Relaxed surfaces of AgGaO2 (Pna21)

Miller indices refer to the conventional cell with roughly a = 5.6 Å, b = 7.1 Å, c = 5.5 Å. A slab's termination, or an adsorbate's site, needn't be the most stable one. Unless it was free, the lattice is the bulk crystal's, which may come from another functional.

A (100) slab with CO added as an adsorbate (16 Ag, 1 C, 16 Ga and 33 O atoms), relaxed in r2SCAN with the first 18 atoms held:
66
Lattice="5.5044 7.1605 0 -5.5044 7.1605 0 0 0 23.9943" pbc="T T F"
O -0.42 1.159 5.893
O -0.36 8.322 5.885
Ag 2.909 7.958 6.342
O -0.838 4.186 6.427
Ag -2.537 7.97 6.353
O -0.847 11.338 6.421
Ag -0.146 6.302 6.465
Ag -0.161 13.462 6.481
O 1.882 2.86 6.689
O 1.891 10.044 6.72
Ga 0.047 2.591 6.842
Ga -2.574 4.318 6.822
Ga 2.92 4.295 6.818
Ga 0.059 9.762 6.849
O -3.245 5.907 7.319
O 2.253 5.883 7.323
O -0.393 2.452 8.672
O -0.399 9.611 8.673
Ga -2.784 6.366 9.076
Ga 2.724 6.356 9.075
O -0.971 6.629 9.19
O 4.536 6.624 9.184
Ag -2.727 9.896 9.216
Ag 2.779 9.893 9.221
Ag -0.084 4.565 9.487
Ag -0.087 11.718 9.529
O 1.805 7.847 9.584
O -3.704 7.854 9.59
Ga -0.026 0.952 9.676
Ga -0.019 8.116 9.676
O -3.229 4.845 10.035
O 2.284 4.842 10.05
O -0.47 1.282 11.451
O -0.444 8.434 11.456
Ga 2.728 4.535 11.828
Ga -2.794 4.55 11.817
O -0.964 4.298 11.896
O -0.957 11.417 11.925
Ag 2.673 8.144 11.988
Ag -2.8 8.169 11.969
O 1.768 3.058 12.339
Ag 0.007 6.328 12.288
O 1.788 10.218 12.336
Ag -0.028 13.483 12.317
Ga -0.05 2.806 12.41
Ga -0.024 9.943 12.467
O 2.332 6.029 12.829
O -3.178 6.059 12.794
O -0.546 2.375 14.17
O -0.499 9.425 14.184
Ga -2.811 6.198 14.633
Ga 0.123 0.785 14.673
Ga 2.796 6.195 14.655
Ga 0.097 7.815 14.686
O 4.619 6.495 14.779
Ag -2.763 9.93 14.833
O -0.974 6.401 14.856
Ag 2.504 9.891 14.923
Ag 0.246 4.388 15.091
O 1.837 7.737 15.082
O -3.646 7.807 15.052
O -3.391 4.758 15.526
O 2.359 4.759 15.633
Ag 0.13 11.629 16.094
C -1.44 11.222 17.271
O -2.123 10.985 18.143

A (100) slab with CO added as an adsorbate (16 Ag, 1 C, 16 Ga and 33 O atoms), relaxed in r2SCAN with the first 18 atoms held:
66
Lattice="5.5044 7.1605 0 -5.5044 7.1605 0 0 0 23.9943" pbc="T T F"
O -0.42 1.159 5.893
O -0.36 8.322 5.885
Ag 2.909 7.958 6.342
O -0.838 4.186 6.427
Ag -2.537 7.97 6.353
O -0.847 11.338 6.421
Ag -0.146 6.302 6.465
Ag -0.161 13.462 6.481
O 1.882 2.86 6.689
O 1.891 10.044 6.72
Ga 0.047 2.591 6.842
Ga -2.574 4.318 6.822
Ga 2.92 4.295 6.818
Ga 0.059 9.762 6.849
O -3.245 5.907 7.319
O 2.253 5.883 7.323
O -0.393 2.452 8.672
O -0.399 9.611 8.673
Ga 2.731 6.348 9.079
Ga -2.792 6.366 9.081
O -0.973 6.619 9.152
O 4.538 6.632 9.215
Ag -2.722 9.914 9.232
Ag 2.774 9.912 9.223
Ag -0.089 4.56 9.48
Ag -0.088 11.717 9.535
O 1.81 7.846 9.566
O -3.701 7.863 9.6
Ga -0.017 8.099 9.639
Ga -0.024 0.966 9.699
O -3.236 4.856 10.056
O 2.269 4.858 10.089
O -0.455 8.428 11.404
O -0.461 1.316 11.477
Ga -2.798 4.533 11.839
O -0.957 4.313 11.867
Ga 2.734 4.534 11.86
Ag 2.699 8.105 11.912
O -0.952 11.424 11.914
Ag -2.806 8.119 11.975
Ag -0.065 6.358 12.261
O 1.791 10.184 12.323
Ag 0.005 13.478 12.34
Ga -0.04 2.845 12.431
O 1.794 3.052 12.412
Ga -0.021 9.927 12.418
O -3.176 6.019 12.848
O 2.243 5.984 12.898
O -0.623 9.344 14.066
O -0.515 2.528 14.218
Ga 2.772 6.458 14.611
Ga 0.137 0.936 14.733
Ga -2.917 6.172 14.713
O 4.564 6.696 14.683
Ga -0.07 7.76 14.668
Ag -2.711 10.019 14.738
O -1.062 6.319 14.977
O -3.636 7.874 15.005
O 1.694 7.883 14.986
Ag 2.163 10.022 15.091
Ag 0.28 4.363 15.266
O -3.717 4.858 15.619
Ag -0.339 11.653 15.837
O 2.251 5.285 15.974
C 3.136 4.36 16.498
O 2.795 3.689 17.439

A (100) slab with CO added as an adsorbate (16 Ag, 1 C, 16 Ga and 33 O atoms), relaxed in r2SCAN with the first 18 atoms held:
66
Lattice="5.5044 7.1605 0 -5.5044 7.1605 0 0 0 23.9943" pbc="T T F"
O -0.42 1.159 5.893
O -0.36 8.322 5.885
Ag 2.909 7.958 6.342
O -0.838 4.186 6.427
Ag -2.537 7.97 6.353
O -0.847 11.338 6.421
Ag -0.146 6.302 6.465
Ag -0.161 13.462 6.481
O 1.882 2.86 6.689
O 1.891 10.044 6.72
Ga 0.047 2.591 6.842
Ga -2.574 4.318 6.822
Ga 2.92 4.295 6.818
Ga 0.059 9.762 6.849
O -3.245 5.907 7.319
O 2.253 5.883 7.323
O -0.393 2.452 8.672
O -0.399 9.611 8.673
Ga -2.783 6.364 9.077
Ga 2.724 6.355 9.075
O -0.97 6.628 9.189
O 4.537 6.623 9.18
Ag -2.727 9.895 9.216
Ag 2.779 9.892 9.22
Ag -0.081 4.564 9.494
Ag -0.083 11.718 9.533
O 1.805 7.846 9.584
O -3.704 7.853 9.59
Ga -0.026 0.951 9.674
Ga -0.019 8.116 9.675
O -3.225 4.844 10.037
O 2.286 4.842 10.051
O -0.472 1.278 11.449
O -0.444 8.432 11.456
Ga -2.791 4.546 11.819
Ga 2.729 4.531 11.828
O -0.962 4.291 11.902
O -0.955 11.412 11.922
Ag 2.67 8.137 11.988
Ag -2.8 8.164 11.966
O 1.768 3.053 12.334
Ag 0.014 6.324 12.282
O 1.79 10.214 12.334
Ag -0.027 13.479 12.31
Ga -0.051 2.798 12.414
Ga -0.022 9.939 12.467
O 2.339 6.025 12.83
O -3.179 6.055 12.796
O -0.543 2.358 14.171
O -0.49 9.425 14.187
Ga -2.8 6.2 14.631
Ga 0.123 0.768 14.68
Ga 2.803 6.185 14.657
Ga 0.109 7.814 14.683
O -0.964 6.403 14.847
O 4.625 6.476 14.786
Ag -2.759 9.927 14.807
Ag 2.509 9.881 14.927
Ag 0.221 4.378 15.103
O 1.849 7.733 15.08
O -3.645 7.801 15.055
O -3.342 4.753 15.534
O 2.338 4.753 15.627
Ag 0.188 11.615 16.118
C -1.384 11.182 17.275
O -2.069 10.886 18.127

A (100) slab with H2O added as an adsorbate (16 Ag, 16 Ga, 2 H and 33 O atoms), relaxed in r2SCAN with the first 18 atoms held:
67
Lattice="5.5044 7.1605 0 -5.5044 7.1605 0 0 0 23.9943" pbc="T T F"
O -0.42 1.159 5.893
O -0.36 8.322 5.885
Ag 2.909 7.958 6.342
O -0.838 4.186 6.427
Ag -2.537 7.97 6.353
O -0.847 11.338 6.421
Ag -0.146 6.302 6.465
Ag -0.161 13.462 6.481
O 1.882 2.86 6.689
O 1.891 10.044 6.72
Ga 0.047 2.591 6.842
Ga -2.574 4.318 6.822
Ga 2.92 4.295 6.818
Ga 0.059 9.762 6.849
O -3.245 5.907 7.319
O 2.253 5.883 7.323
O -0.393 2.452 8.672
O -0.399 9.611 8.673
Ga -2.78 6.364 9.082
Ga 2.733 6.359 9.069
O 4.55 6.607 9.122
O -0.964 6.623 9.176
Ag -2.729 9.874 9.183
Ag 2.784 9.91 9.233
Ag -0.064 4.566 9.475
O -3.707 7.846 9.598
O 1.816 7.844 9.612
Ag -0.068 11.71 9.586
Ga -0.031 0.935 9.651
Ga -0.015 8.111 9.671
O 2.317 4.834 10.029
O -3.226 4.872 10.096
O -0.559 1.255 11.399
O -0.466 8.397 11.45
Ga 2.718 4.439 11.796
O -0.931 4.25 11.862
Ga -2.758 4.52 11.859
Ag 2.695 7.991 12.013
O -0.974 11.333 11.969
Ag -2.888 8.023 12.068
Ag 0.123 13.377 12.134
O 1.791 2.91 12.159
Ga -0.016 2.733 12.335
Ag -0.106 6.349 12.336
O 1.801 10.17 12.325
Ga -0.026 9.862 12.495
O 2.101 5.826 12.853
O -3.025 5.988 12.96
O 4.509 6.787 14.101
O -0.4 2.509 14.157
O -0.309 9.29 14.233
Ga 2.893 6.011 14.528
Ag 2.481 9.992 14.64
Ga -2.933 6.218 14.833
Ga 0.191 7.687 14.821
Ga -0.077 0.889 14.94
Ag -0.477 4.485 14.887
Ag -2.892 9.77 15.1
O -1.085 6.489 15.244
O -3.819 7.8 15.241
O 1.913 7.436 15.301
O 3.28 4.551 15.49
Ag -0.071 11.687 15.531
O -3.463 4.726 15.685
H 3.25 7.984 16.226
O 4.18 8.204 16.544
H -1.373 1.871 17.038

A (100) slab with H2O added as an adsorbate (16 Ag, 16 Ga, 2 H and 33 O atoms), relaxed in r2SCAN with the first 18 atoms held:
67
Lattice="5.5044 7.1605 0 -5.5044 7.1605 0 0 0 23.9943" pbc="T T F"
O -0.42 1.159 5.893
O -0.36 8.322 5.885
Ag 2.909 7.958 6.342
O -0.838 4.186 6.427
Ag -2.537 7.97 6.353
O -0.847 11.338 6.421
Ag -0.146 6.302 6.465
Ag -0.161 13.462 6.481
O 1.882 2.86 6.689
O 1.891 10.044 6.72
Ga 0.047 2.591 6.842
Ga -2.574 4.318 6.822
Ga 2.92 4.295 6.818
Ga 0.059 9.762 6.849
O -3.245 5.907 7.319
O 2.253 5.883 7.323
O -0.393 2.452 8.672
O -0.399 9.611 8.673
Ga -2.789 6.353 9.083
Ga 2.728 6.357 9.071
O -0.975 6.617 9.196
O 4.54 6.624 9.157
Ag -2.735 9.892 9.214
Ag 2.79 9.892 9.216
Ag -0.071 4.555 9.514
O -3.702 7.846 9.597
O 1.801 7.845 9.586
Ag -0.1 11.716 9.571
Ga -0.025 0.948 9.67
Ga -0.025 8.109 9.667
O 2.303 4.84 10.042
O -3.24 4.84 10.059
O -0.497 1.298 11.424
O -0.452 8.418 11.453
Ga -2.787 4.527 11.831
Ga 2.713 4.527 11.83
O -0.961 4.27 11.891
Ag 2.711 8.142 11.945
Ag -2.853 8.124 11.986
O -0.972 11.411 11.967
O 1.783 3.026 12.289
Ag -0.061 6.319 12.287
Ag -0.061 13.521 12.344
Ga -0.028 2.772 12.432
O 1.769 10.221 12.399
Ga -0.047 9.917 12.459
O -3.179 6.015 12.847
O 2.235 6.026 12.795
O -0.486 2.466 14.183
O -0.512 9.402 14.195
Ga 2.777 6.239 14.587
Ga -2.896 6.288 14.645
O 4.579 6.641 14.594
Ga 0.012 7.772 14.727
Ag 2.74 9.712 14.687
O -1.078 6.383 15.014
Ag -3.01 9.816 15.062
Ga -0.087 0.98 15.242
Ag 0.306 4.454 15.155
O 1.731 7.656 15.159
O -3.77 7.795 15.162
Ag -0.434 11.552 15.188
O -3.53 4.741 15.503
O 2.606 4.71 15.533
H -3.296 4.74 16.438
O -0.72 1.665 16.802
H 4.591 8.175 17.481

A (100) slab (16 Ag, 16 Ga and 32 O atoms), relaxed in r2SCAN with the first 18 atoms held:
64
Lattice="5.5044 7.1605 0 -5.5044 7.1605 0 0 0 23.9943" pbc="T T F"
O -0.42 1.159 5.893
O -0.36 8.322 5.885
Ag 2.909 7.958 6.342
O -0.838 4.186 6.427
Ag -2.537 7.97 6.353
O -0.847 11.338 6.421
Ag -0.146 6.302 6.465
Ag -0.161 13.462 6.481
O 1.882 2.86 6.689
O 1.891 10.044 6.72
Ga 0.047 2.591 6.842
Ga -2.574 4.318 6.822
Ga 2.92 4.295 6.818
Ga 0.059 9.762 6.849
O -3.245 5.907 7.319
O 2.253 5.883 7.323
O -0.393 2.452 8.672
O -0.399 9.611 8.673
Ga -2.788 6.356 9.084
Ga 2.732 6.354 9.071
O -0.973 6.619 9.171
O 4.543 6.626 9.18
Ag -2.728 9.875 9.203
Ag 2.779 9.89 9.215
Ag -0.058 4.568 9.48
O -3.704 7.844 9.609
O 1.802 7.839 9.576
Ag -0.078 11.717 9.556
Ga -0.024 0.956 9.683
Ga -0.024 8.107 9.66
O 2.315 4.829 10.036
O -3.228 4.839 10.055
O -0.464 8.412 11.436
O -0.481 1.276 11.46
Ga -2.785 4.508 11.832
Ga 2.742 4.503 11.814
O -0.951 4.272 11.865
Ag 2.693 8.12 11.944
Ag -2.851 8.109 12.046
O -0.948 11.384 11.959
Ag -0.048 6.325 12.245
Ag 0.064 13.433 12.232
O 1.79 3.017 12.288
Ga -0.028 2.801 12.405
O 1.786 10.182 12.351
Ga -0.026 9.89 12.474
O 2.268 5.992 12.795
O -3.099 6.007 12.852
O -0.412 2.469 14.211
O -0.51 9.298 14.171
O 4.655 6.642 14.54
Ga 2.869 6.208 14.558
Ga 0.23 0.861 14.676
Ga -2.793 6.056 14.713
Ga 0.081 7.689 14.68
O -0.939 6.249 14.958
Ag -2.802 9.793 15.039
Ag 2.409 9.804 15.013
Ag 0.526 4.435 15.128
O 1.82 7.627 15.124
O -3.569 7.732 15.116
Ag -0.208 11.582 15.443
O 2.888 4.681 15.524
O -3.517 4.663 15.555
